Relaxed surfaces of Fe2Ga5Al (C2/m)

Miller indices refer to the conventional cell with roughly a = 8.8 Å, b = 8.8 Å, c = 6.5 Å, beta = 90.1°. A slab's termination, or an adsorbate's site, needn't be the most stable one. Unless it was free, the lattice is the bulk crystal's, which may come from another functional.

A (201) slab (8 Al, 16 Fe and 40 Ga atoms), relaxed in RPBE with the first 20 atoms held:
64
Lattice="8.9304 0 0 0 15.906 0 0 0 21.5526" pbc="T T F"
Fe 0 3.256 9.611
Fe 4.465 11.209 9.611
Ga 1.392 1.175 9.907
Ga 7.539 1.175 9.907
Ga 3.073 9.128 9.907
Ga 5.857 9.128 9.907
Ga 4.465 4.669 10.607
Ga 0 12.622 10.607
Ga 2.233 6.456 10.776
Ga 6.698 6.456 10.776
Ga 2.233 14.409 10.776
Ga 6.698 14.409 10.776
Ga 4.465 0.29 10.945
Ga 0 8.243 10.945
Ga 1.392 3.785 11.646
Ga 7.539 3.785 11.646
Ga 3.073 11.738 11.646
Ga 5.857 11.738 11.646
Fe 0 1.703 11.942
Fe 4.465 9.656 11.942
Ga 2.21 1.018 7.178
Ga 6.721 1.018 7.178
Ga 0 2.28 7.367
Ga 4.465 9.517 7.367
Ga 3.01 6.415 8.056
Ga 5.92 6.415 8.056
Ga 1.493 14.165 8.053
Ga 7.438 14.165 8.053
Fe 4.465 4.429 8.304
Fe 0 12.301 8.275
Al 0 9.88 8.442
Al 4.465 1.921 8.503
Ga 2.226 3.724 8.686
Ga 6.705 3.724 8.686
Ga 2.281 11.58 8.697
Ga 6.649 11.58 8.697
Fe 3.16 15.649 8.937
Fe 5.771 15.649 8.937
Al 0 5.559 9.018
Fe 1.187 7.69 8.98
Fe 7.743 7.69 8.98
Al 4.465 13.546 9.033
Al 4.465 7.32 12.519
Al 0 15.307 12.535
Fe 3.16 5.216 12.615
Fe 5.771 5.216 12.615
Fe 1.187 13.176 12.573
Fe 7.743 13.176 12.573
Ga 2.226 1.235 12.866
Ga 6.705 1.235 12.866
Ga 2.281 9.285 12.855
Ga 6.649 9.285 12.855
Al 4.465 3.039 13.05
Al 0 10.985 13.11
Fe 4.465 0.53 13.248
Fe 0 8.564 13.277
Ga 1.493 6.701 13.499
Ga 7.438 6.701 13.499
Ga 3.01 14.451 13.496
Ga 5.92 14.451 13.496
Ga 0 2.68 14.186
Ga 4.465 11.348 14.185
Ga 2.21 3.941 14.375
Ga 6.721 3.941 14.375

A (201) slab (8 Al, 16 Fe and 40 Ga atoms), relaxed in RPBE with the first 36 atoms held:
64
Lattice="8.9304 0 0 0 15.906 0 0 0 21.5526" pbc="T T F"
Ga 2.21 1.018 5.928
Ga 6.721 1.018 5.928
Ga 0 2.28 6.117
Ga 4.465 9.517 6.117
Ga 3.01 6.415 6.806
Ga 5.92 6.415 6.806
Ga 1.493 14.165 6.803
Ga 7.438 14.165 6.803
Fe 0 12.301 7.025
Fe 4.465 4.429 7.054
Al 0 9.88 7.192
Al 4.465 1.921 7.253
Ga 2.226 3.724 7.436
Ga 6.705 3.724 7.436
Ga 2.281 11.58 7.447
Ga 6.649 11.58 7.447
Fe 1.187 7.69 7.73
Fe 7.743 7.69 7.73
Fe 3.16 15.649 7.687
Fe 5.771 15.649 7.687
Al 0 5.559 7.768
Al 4.465 13.546 7.783
Fe 0 3.256 8.361
Fe 4.465 11.209 8.361
Ga 1.392 1.175 8.657
Ga 7.539 1.175 8.657
Ga 3.073 9.128 8.657
Ga 5.857 9.128 8.657
Ga 4.465 4.669 9.357
Ga 0 12.622 9.357
Ga 2.233 6.456 9.526
Ga 6.698 6.456 9.526
Ga 2.233 14.409 9.526
Ga 6.698 14.409 9.526
Ga 4.465 0.29 9.695
Ga 0 8.243 9.695
Ga 1.45 3.798 10.304
Ga 7.48 3.798 10.304
Ga 2.962 11.798 10.276
Ga 5.968 11.798 10.276
Fe 0 1.729 10.706
Fe 4.465 9.804 10.777
Al 4.465 7.398 11.261
Fe 1.172 13.201 11.32
Fe 7.758 13.201 11.32
Al 0 15.339 11.283
Fe 3.177 5.26 11.354
Fe 5.753 5.26 11.354
Ga 2.226 1.253 11.618
Ga 6.704 1.253 11.618
Ga 2.271 9.347 11.623
Ga 6.659 9.347 11.623
Al 4.465 3.06 11.802
Al 0 11.022 11.891
Fe 4.465 0.555 11.995
Fe 0 8.595 12.024
Ga 1.5 6.739 12.241
Ga 7.431 6.739 12.241
Ga 3.023 14.458 12.261
Ga 5.907 14.458 12.261
Ga 4.465 11.569 12.662
Ga 0 2.736 12.908
Ga 2.2 3.983 13.09
Ga 6.73 3.983 13.09

A (201) slab with C added as an adsorbate (8 Al, 1 C, 16 Fe and 40 Ga atoms), relaxed in RPBE with the first 36 atoms held:
65
Lattice="8.9304 0 0 0 15.906 0 0 0 21.5526" pbc="T T F"
Ga 2.21 1.018 5.928
Ga 6.721 1.018 5.928
Ga 0 2.28 6.117
Ga 4.465 9.517 6.117
Ga 3.01 6.415 6.806
Ga 5.92 6.415 6.806
Ga 1.493 14.165 6.803
Ga 7.438 14.165 6.803
Fe 0 12.301 7.025
Fe 4.465 4.429 7.054
Al 0 9.88 7.192
Al 4.465 1.921 7.253
Ga 2.226 3.724 7.436
Ga 6.705 3.724 7.436
Ga 2.281 11.58 7.447
Ga 6.649 11.58 7.447
Fe 1.187 7.69 7.73
Fe 7.743 7.69 7.73
Fe 3.16 15.649 7.687
Fe 5.771 15.649 7.687
Al 0 5.559 7.768
Al 4.465 13.546 7.783
Fe 0 3.256 8.361
Fe 4.465 11.209 8.361
Ga 1.392 1.175 8.657
Ga 7.539 1.175 8.657
Ga 3.073 9.128 8.657
Ga 5.857 9.128 8.657
Ga 4.465 4.669 9.357
Ga 0 12.622 9.357
Ga 2.233 6.456 9.526
Ga 6.698 6.456 9.526
Ga 2.233 14.409 9.526
Ga 6.698 14.409 9.526
Ga 4.465 0.29 9.695
Ga 0 8.243 9.695
Ga 1.445 3.777 10.308
Ga 7.485 3.777 10.308
Ga 2.978 11.733 10.259
Ga 5.952 11.733 10.259
Fe 0 1.682 10.712
Fe 4.465 9.769 10.765
Al 0 15.219 11.233
Al 4.465 7.381 11.259
Fe 3.171 5.247 11.352
Fe 5.76 5.247 11.352
Fe 1.35 13.165 11.369
Fe 7.581 13.165 11.369
Ga 2.208 1.227 11.623
Ga 6.722 1.227 11.623
Ga 2.273 9.362 11.659
Ga 6.657 9.362 11.659
Al 4.465 3.069 11.8
Al 0 11.027 11.827
Fe 4.465 0.598 11.996
Fe 0 8.589 12.024
Ga 1.508 6.748 12.216
Ga 7.422 6.748 12.216
Ga 3.082 14.528 12.268
Ga 5.848 14.528 12.268
C 0 13.023 12.484
Ga 4.465 11.615 12.67
Ga 0 2.698 12.91
Ga 2.194 3.973 13.087
Ga 6.737 3.973 13.087

A (021) slab (8 Al, 16 Fe and 40 Ga atoms), relaxed in RPBE with the first 20 atoms held:
64
Lattice="8.9187 0 0 0.0737 15.9536 0 0 0 21.5401" pbc="T T F"
Fe 0.018 3.519 9.614
Fe 4.515 11.496 9.614
Ga 7.561 1.43 9.886
Al 1.417 1.461 9.907
Ga 3.139 9.407 9.886
Al 5.913 9.438 9.907
Ga 4.499 4.957 10.589
Ga 0.077 12.934 10.589
Ga 2.267 6.727 10.77
Ga 6.726 6.727 10.77
Ga 2.303 14.704 10.77
Ga 6.763 14.704 10.77
Ga 4.456 0.52 10.951
Ga 8.952 8.497 10.951
Al 7.539 4.016 11.633
Al 3.116 11.993 11.633
Ga 1.395 4.047 11.654
Ga 5.891 12.024 11.654
Fe 0.018 1.958 11.926
Fe 4.515 9.935 11.926
Ga 2.179 1.232 7.166
Ga 6.75 1.198 7.162
Ga 8.918 2.531 7.377
Ga 4.484 9.671 7.382
Al 3.081 6.693 8.106
Ga 5.907 6.727 8.076
Ga 1.503 14.486 8.069
Al 7.505 14.453 8.101
Fe 4.489 4.71 8.292
Fe 0.058 12.587 8.257
Ga 4.465 2.183 8.441
Ga 8.948 10.137 8.372
Ga 2.253 4 8.683
Ga 6.721 4.005 8.703
Ga 2.334 11.882 8.72
Ga 6.7 11.874 8.702
Ga 0.053 5.834 8.932
Fe 3.226 15.945 8.931
Fe 5.838 15.946 8.941
Fe 1.239 7.976 8.992
Fe 7.762 7.976 8.983
Ga 4.541 13.827 8.957
Fe 7.79 13.455 12.548
Fe 3.192 5.485 12.599
Fe 5.803 5.486 12.609
Ga 4.488 7.604 12.583
Fe 1.267 13.455 12.557
Ga 8.977 15.597 12.608
Ga 2.235 1.472 12.837
Ga 6.696 9.549 12.82
Ga 2.329 9.557 12.838
Ga 6.702 1.477 12.857
Ga 4.49 3.295 13.099
Fe 4.466 0.767 13.248
Ga 0.081 11.294 13.168
Fe 0.052 8.844 13.283
Al 1.524 6.978 13.439
Al 5.948 14.738 13.434
Ga 7.526 6.945 13.471
Ga 3.123 14.704 13.464
Ga 0.037 2.946 14.163
Ga 4.545 11.76 14.159
Ga 6.777 4.246 14.375
Ga 2.205 4.279 14.378

A (021) slab (8 Al, 16 Fe and 40 Ga atoms), relaxed in RPBE with the first 36 atoms held:
64
Lattice="8.9187 0 0 0.0737 15.9536 0 0 0 21.5401" pbc="T T F"
Ga 2.179 1.232 5.916
Ga 6.75 1.198 5.912
Ga 8.918 2.531 6.127
Ga 4.484 9.671 6.132
Ga 5.907 6.727 6.826
Ga 1.503 14.486 6.819
Al 3.081 6.693 6.856
Al 7.505 14.453 6.851
Fe 4.489 4.71 7.042
Fe 0.058 12.587 7.007
Ga 8.948 10.137 7.122
Ga 4.465 2.183 7.191
Ga 2.253 4 7.433
Ga 6.721 4.005 7.453
Ga 2.334 11.882 7.47
Ga 6.7 11.874 7.452
Ga 0.053 5.834 7.682
Fe 1.239 7.976 7.742
Fe 7.762 7.976 7.733
Ga 4.541 13.827 7.707
Fe 3.226 15.945 7.681
Fe 5.838 15.946 7.691
Fe 0.018 3.519 8.364
Fe 4.515 11.496 8.364
Ga 7.561 1.43 8.636
Ga 3.139 9.407 8.636
Al 1.417 1.461 8.657
Al 5.913 9.438 8.657
Ga 4.499 4.957 9.339
Ga 0.077 12.934 9.339
Ga 2.267 6.727 9.52
Ga 6.726 6.727 9.52
Ga 2.303 14.704 9.52
Ga 6.763 14.704 9.52
Ga 4.456 0.52 9.701
Ga 8.952 8.497 9.701
Ga 6.02 12.076 10.239
Al 7.47 4.014 10.3
Ga 1.449 4.053 10.306
Al 3.02 12.041 10.289
Fe 8.921 1.975 10.709
Fe 4.525 10.089 10.786
Fe 3.208 5.523 11.337
Fe 5.786 5.525 11.347
Ga 4.493 7.673 11.333
Fe 1.247 13.48 11.302
Fe 7.803 13.472 11.296
Ga 8.968 15.623 11.367
Ga 2.229 1.486 11.59
Ga 6.692 1.484 11.615
Ga 2.327 9.607 11.611
Ga 6.72 9.607 11.59
Ga 4.485 3.314 11.853
Ga 0.092 11.325 11.947
Fe 4.459 0.785 11.997
Fe 0.058 8.868 12.031
Al 1.536 7.011 12.184
Ga 7.522 6.979 12.215
Ga 3.124 14.709 12.226
Al 5.921 14.726 12.201
Ga 4.626 11.896 12.604
Ga 0.031 3 12.892
Ga 2.193 4.314 13.092
Ga 6.78 4.286 13.099

A (021) slab with C added as an adsorbate (8 Al, 1 C, 16 Fe and 40 Ga atoms), relaxed in RPBE with the first 36 atoms held:
65
Lattice="8.9187 0 0 0.0737 15.9536 0 0 0 21.5401" pbc="T T F"
Ga 2.179 1.232 5.916
Ga 6.75 1.198 5.912
Ga 8.918 2.531 6.127
Ga 4.484 9.671 6.132
Ga 5.907 6.727 6.826
Ga 1.503 14.486 6.819
Al 3.081 6.693 6.856
Al 7.505 14.453 6.851
Fe 4.489 4.71 7.042
Fe 0.058 12.587 7.007
Ga 8.948 10.137 7.122
Ga 4.465 2.183 7.191
Ga 2.253 4 7.433
Ga 6.721 4.005 7.453
Ga 2.334 11.882 7.47
Ga 6.7 11.874 7.452
Ga 0.053 5.834 7.682
Fe 1.239 7.976 7.742
Fe 7.762 7.976 7.733
Ga 4.541 13.827 7.707
Fe 3.226 15.945 7.681
Fe 5.838 15.946 7.691
Fe 0.018 3.519 8.364
Fe 4.515 11.496 8.364
Ga 7.561 1.43 8.636
Ga 3.139 9.407 8.636
Al 1.417 1.461 8.657
Al 5.913 9.438 8.657
Ga 4.499 4.957 9.339
Ga 0.077 12.934 9.339
Ga 2.267 6.727 9.52
Ga 6.726 6.727 9.52
Ga 2.303 14.704 9.52
Ga 6.763 14.704 9.52
Ga 4.456 0.52 9.701
Ga 8.952 8.497 9.701
Ga 6.014 12.019 10.223
Ga 1.45 4.044 10.306
Al 7.471 4.003 10.299
Al 3.028 11.991 10.268
Fe 8.924 1.963 10.706
Fe 4.526 10.07 10.791
Ga 8.978 15.564 11.191
Fe 3.213 5.514 11.335
Fe 5.783 5.513 11.345
Ga 4.494 7.667 11.317
Fe 7.655 13.443 11.35
Fe 1.399 13.463 11.366
Ga 2.217 1.479 11.605
Ga 6.716 1.469 11.632
Ga 6.707 9.595 11.638
Ga 2.336 9.597 11.653
Ga 4.49 3.316 11.855
Ga 0.089 11.236 11.913
Fe 4.465 0.83 11.996
Fe 0.054 8.833 12.025
Al 1.543 7.003 12.171
Ga 7.519 6.964 12.199
Ga 3.17 14.788 12.249
Al 5.888 14.791 12.222
C 0.061 13.243 12.493
Ga 4.615 11.957 12.598
Ga 0.033 2.982 12.896
Ga 2.194 4.311 13.089
Ga 6.782 4.281 13.096

A (021) slab with C added as an adsorbate (8 Al, 1 C, 16 Fe and 40 Ga atoms), relaxed in RPBE with the first 36 atoms held:
65
Lattice="8.9187 0 0 0.0737 15.9536 0 0 0 21.5401" pbc="T T F"
Ga 2.179 1.232 5.916
Ga 6.75 1.198 5.912
Ga 8.918 2.531 6.127
Ga 4.484 9.671 6.132
Ga 5.907 6.727 6.826
Ga 1.503 14.486 6.819
Al 3.081 6.693 6.856
Al 7.505 14.453 6.851
Fe 4.489 4.71 7.042
Fe 0.058 12.587 7.007
Ga 8.948 10.137 7.122
Ga 4.465 2.183 7.191
Ga 2.253 4 7.433
Ga 6.721 4.005 7.453
Ga 2.334 11.882 7.47
Ga 6.7 11.874 7.452
Ga 0.053 5.834 7.682
Fe 1.239 7.976 7.742
Fe 7.762 7.976 7.733
Ga 4.541 13.827 7.707
Fe 3.226 15.945 7.681
Fe 5.838 15.946 7.691
Fe 0.018 3.519 8.364
Fe 4.515 11.496 8.364
Ga 7.561 1.43 8.636
Ga 3.139 9.407 8.636
Al 1.417 1.461 8.657
Al 5.913 9.438 8.657
Ga 4.499 4.957 9.339
Ga 0.077 12.934 9.339
Ga 2.267 6.727 9.52
Ga 6.726 6.727 9.52
Ga 2.303 14.704 9.52
Ga 6.763 14.704 9.52
Ga 4.456 0.52 9.701
Ga 8.952 8.497 9.701
Ga 5.997 12.041 10.121
Al 7.475 4.012 10.297
Ga 1.438 4.052 10.303
Al 3.07 12.017 10.382
Fe 8.904 1.962 10.694
Fe 4.564 10.033 10.793
Ga 0.079 15.532 11.245
Fe 3.198 5.507 11.334
Fe 5.81 5.513 11.344
Ga 4.51 7.627 11.329
Fe 1.347 13.466 11.285
Fe 7.547 13.415 11.401
Ga 6.807 9.548 11.517
Ga 2.201 1.518 11.571
Ga 6.704 1.515 11.625
Ga 2.364 9.546 11.619
Ga 4.501 3.346 11.847
Ga 0.246 11.342 11.849
Fe 4.439 0.861 11.994
Fe 0.09 8.85 12.022
Al 1.535 6.981 12.182
Ga 7.55 6.959 12.214
Ga 3.078 14.833 12.177
Al 5.856 14.934 12.334
Ga 5.051 11.508 12.589
C 6.424 13.005 12.664
Ga 0.037 2.967 12.892
Ga 2.194 4.299 13.093
Ga 6.804 4.288 13.102

A (20-1) slab (8 Al, 16 Fe and 40 Ga atoms), relaxed in RPBE with the first 20 atoms held:
64
Lattice="8.9304 0 0 0 15.9884 0 0 0 21.5143" pbc="T T F"
Fe 0 1.718 9.601
Fe 4.465 9.713 9.601
Ga 1.392 3.803 9.873
Ga 7.539 3.803 9.873
Ga 3.073 11.797 9.873
Ga 5.857 11.797 9.873
Al 4.465 0.253 10.578
Al 0 8.247 10.578
Ga 2.233 6.505 10.757
Ga 6.698 6.505 10.757
Ga 2.233 14.499 10.757
Ga 6.698 14.499 10.757
Al 4.465 4.763 10.937
Al 0 12.757 10.937
Ga 1.392 1.213 11.642
Ga 7.539 1.213 11.642
Ga 3.073 9.207 11.642
Ga 5.857 9.207 11.642
Fe 0 3.298 11.913
Fe 4.465 11.292 11.913
Ga 2.301 11.999 7.156
Ga 6.63 11.999 7.156
Al 4.465 10.641 7.403
Al 0 3.108 7.583
Ga 1.427 6.547 8.082
Ga 7.503 6.547 8.082
Ga 3.004 14.724 8.054
Ga 5.926 14.724 8.054
Fe 4.465 0.62 8.271
Fe 0 8.533 8.287
Ga 4.465 3.076 8.392
Ga 0 11.073 8.462
Ga 2.222 1.311 8.744
Ga 6.708 1.311 8.744
Ga 2.227 9.244 8.696
Ga 6.703 9.244 8.696
Fe 1.308 13.249 8.924
Fe 7.623 13.249 8.924
Fe 3.258 5.242 8.981
Fe 5.672 5.242 8.981
Ga 4.465 7.384 8.953
Ga 0 15.342 8.978
Ga 0 5.663 12.536
Fe 3.258 15.763 12.533
Fe 5.672 15.763 12.533
Fe 1.308 7.755 12.59
Fe 7.623 7.755 12.59
Ga 4.465 13.621 12.561
Ga 2.222 3.705 12.77
Ga 6.708 3.705 12.77
Ga 2.227 11.76 12.818
Ga 6.703 11.76 12.818
Ga 4.465 1.94 13.123
Ga 0 9.932 13.053
Fe 4.465 4.397 13.244
Fe 0 12.471 13.227
Ga 1.427 14.457 13.433
Ga 7.503 14.457 13.433
Ga 3.004 6.28 13.46
Ga 5.926 6.28 13.46
Al 0 1.908 13.932
Al 4.465 10.364 14.111
Ga 2.301 9.005 14.358
Ga 6.63 9.005 14.358

A (20-1) slab with C added as an adsorbate (8 Al, 1 C, 16 Fe and 40 Ga atoms), relaxed in RPBE with the first 36 atoms held:
65
Lattice="8.9304 0 0 0 15.9884 0 0 0 21.5143" pbc="T T F"
Ga 2.301 11.999 5.906
Ga 6.63 11.999 5.906
Al 4.465 10.641 6.153
Al 0 3.108 6.333
Ga 1.427 6.547 6.832
Ga 7.503 6.547 6.832
Ga 3.004 14.724 6.804
Ga 5.926 14.724 6.804
Fe 4.465 0.62 7.021
Fe 0 8.533 7.037
Ga 4.465 3.076 7.142
Ga 0 11.073 7.212
Ga 2.227 9.244 7.446
Ga 6.703 9.244 7.446
Ga 2.222 1.311 7.494
Ga 6.708 1.311 7.494
Fe 3.258 5.242 7.731
Fe 5.672 5.242 7.731
Ga 4.465 7.384 7.703
Fe 1.308 13.249 7.674
Fe 7.623 13.249 7.674
Ga 0 15.342 7.728
Fe 0 1.718 8.351
Fe 4.465 9.713 8.351
Ga 1.392 3.803 8.623
Ga 7.539 3.803 8.623
Ga 3.073 11.797 8.623
Ga 5.857 11.797 8.623
Al 4.465 0.253 9.328
Al 0 8.247 9.328
Ga 2.233 6.505 9.507
Ga 6.698 6.505 9.507
Ga 2.233 14.499 9.507
Ga 6.698 14.499 9.507
Al 4.465 4.763 9.687
Al 0 12.757 9.687
Ga 1.558 1.226 10.216
Ga 7.372 1.226 10.216
Ga 3.008 9.198 10.298
Ga 5.922 9.198 10.298
Fe 4.465 11.288 10.674
Fe 0 3.126 10.774
Ga 4.465 13.645 11.168
Ga 0 5.558 11.278
Fe 1.276 7.71 11.327
Fe 7.654 7.71 11.327
Fe 3.136 15.755 11.356
Fe 5.795 15.755 11.356
Ga 2.191 3.628 11.631
Ga 6.739 3.628 11.631
Ga 2.244 11.756 11.585
Ga 6.686 11.756 11.585
Ga 0 9.907 11.802
Ga 4.465 1.986 11.878
Fe 4.465 4.388 11.996
Fe 0 12.391 11.97
Ga 2.99 6.236 12.181
Ga 5.94 6.236 12.181
Ga 1.361 14.389 12.229
Ga 7.57 14.389 12.229
Al 0 1.261 12.424
C 4.465 15.969 12.491
Al 4.465 10.305 12.831
Ga 2.303 8.952 13.069
Ga 6.627 8.952 13.069

A (20-1) slab with C added as an adsorbate (8 Al, 1 C, 16 Fe and 40 Ga atoms), relaxed in RPBE with the first 36 atoms held:
65
Lattice="8.9304 0 0 0 15.9884 0 0 0 21.5143" pbc="T T F"
Ga 2.301 11.999 5.906
Ga 6.63 11.999 5.906
Al 4.465 10.641 6.153
Al 0 3.108 6.333
Ga 1.427 6.547 6.832
Ga 7.503 6.547 6.832
Ga 3.004 14.724 6.804
Ga 5.926 14.724 6.804
Fe 4.465 0.62 7.021
Fe 0 8.533 7.037
Ga 4.465 3.076 7.142
Ga 0 11.073 7.212
Ga 2.227 9.244 7.446
Ga 6.703 9.244 7.446
Ga 2.222 1.311 7.494
Ga 6.708 1.311 7.494
Fe 3.258 5.242 7.731
Fe 5.672 5.242 7.731
Ga 4.465 7.384 7.703
Fe 1.308 13.249 7.674
Fe 7.623 13.249 7.674
Ga 0 15.342 7.728
Fe 0 1.718 8.351
Fe 4.465 9.713 8.351
Ga 1.392 3.803 8.623
Ga 7.539 3.803 8.623
Ga 3.073 11.797 8.623
Ga 5.857 11.797 8.623
Al 4.465 0.253 9.328
Al 0 8.247 9.328
Ga 2.233 6.505 9.507
Ga 6.698 6.505 9.507
Ga 2.233 14.499 9.507
Ga 6.698 14.499 9.507
Al 4.465 4.763 9.687
Al 0 12.757 9.687
Ga 7.415 1.191 10.121
Ga 3.022 9.184 10.294
Ga 5.919 9.19 10.296
Ga 1.453 1.175 10.425
Fe 4.486 11.286 10.664
Fe 8.886 3.182 10.76
Ga 4.456 13.668 11.21
Ga 8.911 5.598 11.286
Fe 1.29 7.717 11.326
Fe 7.629 7.713 11.327
Fe 3.196 15.738 11.273
Fe 5.891 15.764 11.377
Ga 6.634 3.648 11.516
Ga 2.255 11.7 11.549
Ga 2.158 3.668 11.589
Ga 6.696 11.724 11.58
Ga 4.331 1.883 11.801
Ga 8.922 9.882 11.808
Fe 4.43 4.369 11.986
Fe 0.02 12.376 11.972
Ga 2.989 6.247 12.192
Ga 5.917 6.233 12.19
Ga 1.493 14.32 12.15
Ga 7.653 14.274 12.381
Al 8.414 1.719 12.526
C 7.062 0.258 12.594
Al 4.465 10.318 12.829
Ga 2.309 8.96 13.072
Ga 6.609 8.95 13.074

A (20-1) slab (8 Al, 16 Fe and 40 Ga atoms), relaxed in RPBE with the first 36 atoms held:
64
Lattice="8.9304 0 0 0 15.9884 0 0 0 21.5143" pbc="T T F"
Ga 2.301 11.999 5.906
Ga 6.63 11.999 5.906
Al 4.465 10.641 6.153
Al 0 3.108 6.333
Ga 1.427 6.547 6.832
Ga 7.503 6.547 6.832
Ga 3.004 14.724 6.804
Ga 5.926 14.724 6.804
Fe 4.465 0.62 7.021
Fe 0 8.533 7.037
Ga 4.465 3.076 7.142
Ga 0 11.073 7.212
Ga 2.227 9.244 7.446
Ga 6.703 9.244 7.446
Ga 2.222 1.311 7.494
Ga 6.708 1.311 7.494
Fe 3.258 5.242 7.731
Fe 5.672 5.242 7.731
Ga 4.465 7.384 7.703
Fe 1.308 13.249 7.674
Fe 7.623 13.249 7.674
Ga 0 15.342 7.728
Fe 0 1.718 8.351
Fe 4.465 9.713 8.351
Ga 1.392 3.803 8.623
Ga 7.539 3.803 8.623
Ga 3.073 11.797 8.623
Ga 5.857 11.797 8.623
Al 4.465 0.253 9.328
Al 0 8.247 9.328
Ga 2.233 6.505 9.507
Ga 6.698 6.505 9.507
Ga 2.233 14.499 9.507
Ga 6.698 14.499 9.507
Al 4.465 4.763 9.687
Al 0 12.757 9.687
Ga 1.555 1.171 10.236
Ga 7.376 1.171 10.236
Ga 3.008 9.189 10.299
Ga 5.922 9.189 10.299
Fe 4.465 11.274 10.674
Fe 0 3.116 10.763
Ga 0 5.551 11.284
Fe 1.276 7.701 11.329
Fe 7.655 7.701 11.329
Ga 4.465 13.59 11.32
Fe 3.272 15.738 11.291
Fe 5.658 15.738 11.291
Ga 2.202 3.614 11.582
Ga 6.728 3.614 11.582
Ga 2.231 11.75 11.568
Ga 6.7 11.75 11.568
Ga 0 9.913 11.803
Ga 4.465 1.906 11.88
Fe 4.465 4.361 12.002
Fe 0 12.432 11.971
Ga 2.991 6.226 12.192
Ga 5.939 6.226 12.192
Ga 1.398 14.455 12.207
Ga 7.532 14.455 12.207
Al 0 1.314 12.45
Al 4.465 10.293 12.827
Ga 2.302 8.954 13.066
Ga 6.629 8.954 13.066
